Relaxed structures: Fm-3m Au(100) on P-3m1 Pr2O2Se(0001)

5 cells of Au(100) on 3 of Pr2O2Se(0001), with [001] along [11-20]; the film is strained by +1.8% and −2.0% in the plane and +0.2% along its normal. The learned potential PET-MAD placed the film on the substrate, for up to three pairs of terminations. DFT then relaxed up to 6 Å on each side of the interface, with the rest of the substrate held and the rest of the film rigid, and the same atoms of each slab alone.

The interface (Au30O18Pr18Se9), relaxed in r2SCAN+rVV10:
75
Lattice="4.0284 0 0 -2.0142 10.4661 0 0 0 46.08" pbc="T T F"
O -0.002 2.324 6.877
O 2.012 5.813 6.877
O -0.002 9.301 6.877
Pr 2.011 1.163 7.439
Pr -0.003 4.651 7.439
Pr 2.011 8.14 7.439
Se -0.001 0.003 9.533
Se 2.013 3.492 9.533
Se -0.001 6.981 9.533
Pr 0 2.326 11.624
Pr 2.014 5.814 11.624
Pr 0 9.303 11.624
O 2.014 1.163 12.238
O 0 4.652 12.238
O 2.014 8.14 12.238
O 0 2.326 14.015
O 2.014 5.814 14.015
O 0 9.303 14.015
Pr 2.014 1.163 14.629
Pr 0 4.652 14.629
Pr 2.014 8.14 14.629
Se 0 0 16.667
Se 2.014 3.489 16.667
Se 0 6.977 16.667
Pr 0 2.326 18.706
Pr 2.014 5.814 18.706
Pr 0 9.303 18.706
O 2.014 1.163 19.32
O 0 4.652 19.32
O 2.014 8.14 19.32
O 0 2.326 21.097
O 2.014 5.814 21.097
O 0 9.303 21.097
Pr 2.014 1.164 21.715
Pr 0.001 4.653 21.711
Pr 2.015 8.142 21.714
Se 0.001 6.975 23.748
Se 0.001 0.01 23.763
Se 2.018 3.496 23.753
Pr 0.007 2.331 25.789
Pr 2.017 5.843 25.789
Pr 0 9.295 25.829
O 2.012 8.135 26.244
O 2.02 1.215 26.349
O 0.006 4.649 26.337
Au 2.084 1.994 28.612
Au 0.074 4.241 28.624
Au -1.952 10.365 28.81
Au 2.085 6.357 28.91
Au 0.066 8.355 28.928
Au 0.062 2.119 30.665
Au 2.075 4.114 30.676
Au 2.08 0.038 30.855
Au 0.067 6.217 30.891
Au 2.084 8.384 30.967
Au 2.082 2.127 32.812
Au 0.064 4.13 32.818
Au 0.068 0.076 32.865
Au 2.079 6.2 32.873
Au 0.069 8.369 32.912
Au 0.067 2.088 34.921
Au 2.081 4.181 34.921
Au 0.067 6.274 34.921
Au 2.081 8.367 34.921
Au 0.067 10.461 34.921
Au 2.078 2.08 36.994
Au 0.064 4.173 36.994
Au 2.078 6.266 36.994
Au 0.064 8.36 36.994
Au -1.951 10.453 36.994
Au 0.064 2.081 39.038
Au 2.078 4.174 39.038
Au 0.064 6.267 39.038
Au 2.078 8.361 39.038
Au 0.064 10.454 39.038

The strained slab of Fm-3m Au(100) alone (Au30), relaxed in r2SCAN+rVV10:
30
Lattice="4.0284 0 0 -2.0142 10.4661 0 0 0 24" pbc="T T F"
Au 0.082 0.04 6.915
Au 2.096 2.133 6.915
Au 0.082 4.226 6.915
Au 2.096 6.32 6.915
Au 0.082 8.413 6.915
Au 2.096 0.04 8.941
Au 0.082 2.133 8.941
Au 2.096 4.227 8.941
Au 0.081 6.32 8.941
Au 2.096 8.413 8.941
Au 0.082 0.041 10.97
Au 2.096 2.134 10.97
Au 0.082 4.227 10.97
Au 2.096 6.321 10.97
Au 0.082 8.414 10.97
Au 2.096 0.041 13.033
Au 0.082 2.134 13.033
Au 2.096 4.228 13.033
Au 0.082 6.321 13.033
Au 2.096 8.414 13.033
Au 0.079 0.033 15.106
Au 2.093 2.127 15.106
Au 0.079 4.22 15.106
Au 2.093 6.313 15.106
Au 0.079 8.406 15.106
Au 2.094 0.034 17.151
Au 0.079 2.127 17.151
Au 2.094 4.221 17.151
Au 0.079 6.314 17.151
Au 2.094 8.407 17.151
